Relaxed structures from a DFT study of the aqueous oxidation of the Ge-Sn bond of Ge(OH)3-SnH3 (a cluster model of GeSn) by peracetic acid; 3 further explicit waters, multistep oxidation

They can include metastable forms and fragments. Learned potentials proposed many of the starting structures.

The reactants' complex (2 C, 1 Ge, 16 H, 9 O and 1 Sn atoms, singlet), relaxed in B3LYP-D4 in a continuum of water:
29
pbc="F F F"
O -0.515 -0.749 1.566
Ge -1.299 -1.589 0.152
O 0.036 -2.346 -0.782
O -2.017 -3.117 0.808
Sn -2.957 0.024 -1.093
O 0.911 1.362 1.081
O -0.059 2.328 0.671
C -0.037 2.57 -0.656
C -0.999 3.66 -1.014
O 0.683 1.977 -1.436
O 1.471 -2.212 2.664
O 3.371 -1.115 1.046
O 1.997 -0.458 -1.248
H 0.329 0.545 1.262
H 0.735 -1.685 -1.006
H -2.903 -2.971 1.177
H -2.185 0.573 -2.511
H -4.354 -0.887 -1.463
H -3.326 1.318 -0.044
H 0.162 -1.335 2.008
H -1.625 3.31 -1.847
H -1.624 3.953 -0.163
H -0.415 4.527 -1.361
H 1.372 -3.152 2.448
H 2.201 -1.887 2.077
H 2.93 -0.868 0.198
H 4.098 -1.703 0.791
H 1.572 0.431 -1.22
H 2.451 -0.504 -2.103

The products' complex (2 C, 1 Ge, 16 H, 9 O and 1 Sn atoms, singlet), relaxed in B3LYP-D4 in a continuum of water:
29
pbc="F F F"
O -2.092 -1.774 1.328
Ge -0.399 -2.305 1.254
O 0.579 -1.801 2.639
O -0.419 -4.075 1.464
Sn -0.46 -1.529 -2.109
O 0.371 -1.804 -0.25
O 0.066 1.746 0.279
C 0.46 2.077 -0.846
C -0.296 3.022 -1.73
O 1.573 1.619 -1.366
O 1.548 0.715 2.333
O 2.619 -0.337 -0.054
O -2.506 0.846 0.738
H -2.213 -0.813 1.101
H 0.908 -0.868 2.561
H -0.969 -4.52 0.799
H -1.363 -0.093 -1.981
H -1.394 -2.932 -2.36
H 0.947 -1.416 -3.057
H 1.838 -0.953 -0.101
H 0.365 3.846 -2.039
H -0.605 2.487 -2.641
H -1.177 3.416 -1.21
H 1.577 1.324 3.086
H 1.006 1.156 1.636
H 2.623 -0.042 0.876
H 2.008 0.882 -0.794
H -2.967 0.876 -0.114
H -1.628 1.252 0.559

An intermediate (2 C, 1 Ge, 16 H, 9 O and 1 Sn atoms, singlet), relaxed in B3LYP-D4 in a continuum of water:
29
pbc="F F F"
O 2.105 0.641 0.381
Ge 1.921 1.472 -1.3
O 1.649 3.146 -0.479
O -0.153 1.105 -1.389
Sn -1.538 -2.537 -3.091
O -0.314 -1.539 -1.696
O -0.679 -1.998 -0.384
C 0.388 -2.367 0.358
C -0.06 -2.889 1.69
O 1.535 -2.288 -0.032
O 0.397 0.722 2.458
O -0.497 4.225 0.76
O -1.536 1.684 0.782
H 2.217 -0.317 0.249
H 1.92 3.848 -1.091
H -0.287 0.131 -1.554
H -1.1 -4.162 -2.862
H -0.946 -1.763 -4.482
H -3.106 -2.118 -2.59
H 1.054 0.68 1.709
H -1.095 -2.605 1.917
H 0.016 -3.988 1.664
H 0.623 -2.515 2.465
H -0.953 1.268 1.465
H 0.33 -0.186 2.789
H -0.216 4.533 1.634
H 0.322 3.846 0.342
H -1.308 2.643 0.844
H -0.688 1.324 -0.558

A reactant or product on its own (1 Ge, 6 H, 4 O and 1 Sn atoms, singlet), relaxed in B3LYP-D4 in a continuum of water:
12
pbc="F F F"
O -0.434 1.527 -0.82
Ge 0.832 0.692 0.126
O 2.35 0.534 -0.794
O 1.412 1.678 1.49
O 0.166 -0.833 0.64
Sn -1.544 -1.809 0.069
H -0.132 2.384 -1.165
H 2.241 -0.012 -1.589
H 0.707 1.864 2.131
H -1.359 -3.268 0.926
H -2.814 -0.811 0.612
H -1.425 -1.946 -1.626
